Relaxed structures: P4/nmm BiOCl(001) on P42/ncm AuBr(001)

5 cells of BiOCl(001) on 4 of AuBr(001), with [2-10] along [100]; the film is strained by −3.9% and −3.9% in the plane and +5.7% along its normal. The learned potential PET-MAD placed the film on the substrate, for up to three pairs of terminations. DFT then relaxed up to 6 Å on each side of the interface, with the rest of the substrate held and the rest of the film rigid, and the same atoms of each slab alone.

The interface (24 Au, 30 Bi, 24 Br, 30 Cl and 30 O atoms), relaxed in r2SCAN+rVV10:
138
Lattice="8.3673 0 0 0 8.3673 0 0 0 53.76" pbc="T T F"
Br 0.002 2.089 6.56
Br 4.186 2.089 6.56
Br 0.002 6.273 6.56
Br 4.186 6.273 6.56
Au 1.048 1.041 8.553
Au 5.231 1.041 8.553
Au 3.141 3.131 8.555
Au 7.325 3.131 8.555
Au 1.048 5.225 8.553
Au 5.231 5.225 8.553
Au 3.141 7.314 8.555
Au 7.325 7.314 8.555
Br 2.095 4.176 10.539
Br 6.278 4.176 10.539
Br 2.095 8.36 10.539
Br 6.278 8.36 10.539
Br 0 2.092 12.842
Br 4.184 2.092 12.842
Br 0 6.276 12.842
Br 4.184 6.276 12.842
Au 3.138 1.046 14.828
Au 7.321 1.046 14.828
Au 1.046 3.138 14.828
Au 5.23 3.138 14.828
Au 3.138 5.23 14.828
Au 7.321 5.23 14.828
Au 1.046 7.321 14.828
Au 5.23 7.321 14.828
Br 2.092 0 16.814
Br 6.276 0 16.814
Br 2.092 4.184 16.814
Br 6.276 4.184 16.814
Br 0.003 2.093 19.059
Br 4.199 2.077 19.123
Br 8.356 6.287 19.074
Br 4.189 6.272 19.15
Au 1.052 5.245 21.047
Au 5.24 1.026 21.108
Au 1.034 1.052 21.051
Au 3.142 3.149 21.082
Au 7.339 3.126 21.055
Au 5.255 5.206 21.114
Au 3.123 7.343 21.11
Au 7.315 7.311 21.074
Br 2.111 4.25 23.048
Br 2.044 0.055 23.072
Br 6.33 4.122 23.078
Br 6.265 8.302 23.088
Cl 0.063 6.446 26.131
Cl 6.765 1.456 26.181
Cl 1.731 3.075 26.196
Cl 5.059 4.79 26.187
Cl 3.435 8.116 26.192
Bi 0.899 0.589 27.611
Bi 4.248 2.266 27.615
Bi 7.594 3.942 27.611
Bi 2.571 5.613 27.611
Bi 5.924 7.286 27.609
O 5.088 0.593 28.918
O 2.574 1.426 28.917
O 0.064 2.265 28.913
O 5.921 3.105 28.918
O 3.409 3.94 28.918
O 0.896 4.776 28.918
O 6.758 5.617 28.917
O 4.247 6.45 28.912
O 1.737 7.282 28.918
O 7.598 8.122 28.918
Bi 6.759 1.429 30.22
Bi 1.736 3.102 30.219
Bi 5.084 4.778 30.22
Bi 0.064 6.449 30.224
Bi 3.411 8.122 30.219
Cl 0.9 0.593 31.636
Cl 4.247 2.266 31.636
Cl 7.594 3.94 31.636
Cl 2.574 5.613 31.636
Cl 5.921 7.286 31.636
Cl 6.758 1.431 33.96
Cl 1.737 3.104 33.96
Cl 5.084 4.778 33.96
Cl 0.064 6.451 33.96
Cl 3.411 8.125 33.96
Bi 0.897 0.595 35.37
Bi 4.244 2.268 35.37
Bi 7.591 3.942 35.37
Bi 2.571 5.615 35.37
Bi 5.918 7.289 35.37
O 5.081 0.595 36.683
O 2.57 1.43 36.681
O 0.06 2.268 36.683
O 5.917 3.104 36.681
O 3.407 3.942 36.683
O 0.897 4.777 36.681
O 6.754 5.615 36.683
O 4.244 6.451 36.681
O 1.734 7.288 36.683
O 7.591 8.124 36.681
Bi 6.757 1.432 37.993
Bi 1.737 3.105 37.993
Bi 5.084 4.779 37.993
Bi 0.063 6.452 37.993
Bi 3.41 8.126 37.993
Cl 0.9 0.593 39.405
Cl 4.247 2.266 39.405
Cl 7.594 3.94 39.405
Cl 2.574 5.613 39.405
Cl 5.921 7.286 39.405
Cl 6.758 1.431 41.729
Cl 1.737 3.104 41.729
Cl 5.084 4.778 41.729
Cl 0.064 6.451 41.729
Cl 3.411 8.125 41.729
Bi 0.897 0.599 43.151
Bi 4.244 2.272 43.151
Bi 7.591 3.946 43.151
Bi 2.571 5.619 43.151
Bi 5.917 7.293 43.151
O 5.082 0.597 44.455
O 2.571 1.434 44.454
O 0.062 2.271 44.455
O 5.918 3.107 44.454
O 3.409 3.944 44.455
O 0.898 4.781 44.454
O 6.756 5.617 44.455
O 4.245 6.454 44.454
O 1.735 7.291 44.455
O 7.592 8.127 44.454
Bi 6.756 1.433 45.764
Bi 1.736 3.107 45.764
Bi 5.083 4.78 45.764
Bi 0.062 6.454 45.764
Bi 3.409 8.127 45.764
Cl 0.901 0.595 47.21
Cl 4.248 2.269 47.21
Cl 7.595 3.942 47.21
Cl 2.575 5.616 47.21
Cl 5.922 7.289 47.21

The strained slab of P4/nmm BiOCl(001) alone (30 Bi, 30 Cl and 30 O atoms), relaxed in r2SCAN+rVV10:
90
Lattice="8.3673 0 0 0 8.3673 0 0 0 34.56" pbc="T T F"
Cl 6.761 1.429 6.756
Cl 1.74 3.1 6.755
Cl 5.085 4.775 6.753
Cl 0.065 6.451 6.756
Cl 3.413 8.121 6.756
Bi 0.901 0.592 8.203
Bi 4.248 2.265 8.203
Bi 7.594 3.94 8.202
Bi 2.574 5.612 8.203
Bi 5.921 7.286 8.203
O 5.084 0.593 9.512
O 2.574 1.429 9.511
O 0.064 2.266 9.511
O 5.921 3.102 9.51
O 3.411 3.94 9.51
O 0.901 4.777 9.51
O 6.757 5.613 9.512
O 4.248 6.45 9.511
O 1.737 7.286 9.511
O 7.593 8.124 9.512
Bi 6.757 1.432 10.815
Bi 1.737 3.105 10.814
Bi 5.084 4.778 10.815
Bi 0.063 6.452 10.815
Bi 3.41 8.125 10.815
Cl 0.904 0.591 12.233
Cl 4.251 2.264 12.233
Cl 7.598 3.938 12.233
Cl 2.578 5.611 12.233
Cl 5.925 7.284 12.233
Cl 6.762 1.429 14.557
Cl 1.742 3.102 14.557
Cl 5.089 4.776 14.557
Cl 0.068 6.449 14.557
Cl 3.415 8.123 14.557
Bi 0.901 0.593 15.967
Bi 4.248 2.266 15.967
Bi 7.595 3.94 15.967
Bi 2.575 5.613 15.967
Bi 5.922 7.287 15.967
O 5.085 0.593 17.28
O 2.574 1.428 17.278
O 0.065 2.266 17.28
O 5.921 3.102 17.278
O 3.412 3.94 17.28
O 0.901 4.775 17.278
O 6.758 5.613 17.28
O 4.248 6.449 17.278
O 1.738 7.286 17.28
O 7.595 8.122 17.278
Bi 6.761 1.43 18.59
Bi 1.741 3.103 18.59
Bi 5.088 4.777 18.59
Bi 0.067 6.45 18.59
Bi 3.414 8.123 18.59
Cl 0.904 0.591 20.002
Cl 4.251 2.264 20.002
Cl 7.598 3.938 20.002
Cl 2.578 5.611 20.002
Cl 5.925 7.284 20.002
Cl 6.762 1.429 22.326
Cl 1.742 3.102 22.326
Cl 5.089 4.776 22.326
Cl 0.068 6.449 22.326
Cl 3.415 8.123 22.326
Bi 0.901 0.597 23.748
Bi 4.248 2.27 23.748
Bi 7.595 3.943 23.748
Bi 2.575 5.617 23.748
Bi 5.922 7.29 23.748
O 5.086 0.595 25.052
O 2.575 1.432 25.051
O 0.066 2.268 25.052
O 5.922 3.105 25.051
O 3.413 3.942 25.052
O 0.902 4.779 25.051
O 6.76 5.615 25.052
O 4.249 6.452 25.051
O 1.74 7.289 25.052
O 7.596 8.126 25.051
Bi 6.76 1.431 26.361
Bi 1.74 3.105 26.361
Bi 5.087 4.778 26.361
Bi 0.067 6.452 26.361
Bi 3.413 8.125 26.361
Cl 0.906 0.593 27.807
Cl 4.253 2.267 27.807
Cl 7.599 3.94 27.807
Cl 2.579 5.614 27.807
Cl 5.926 7.287 27.807
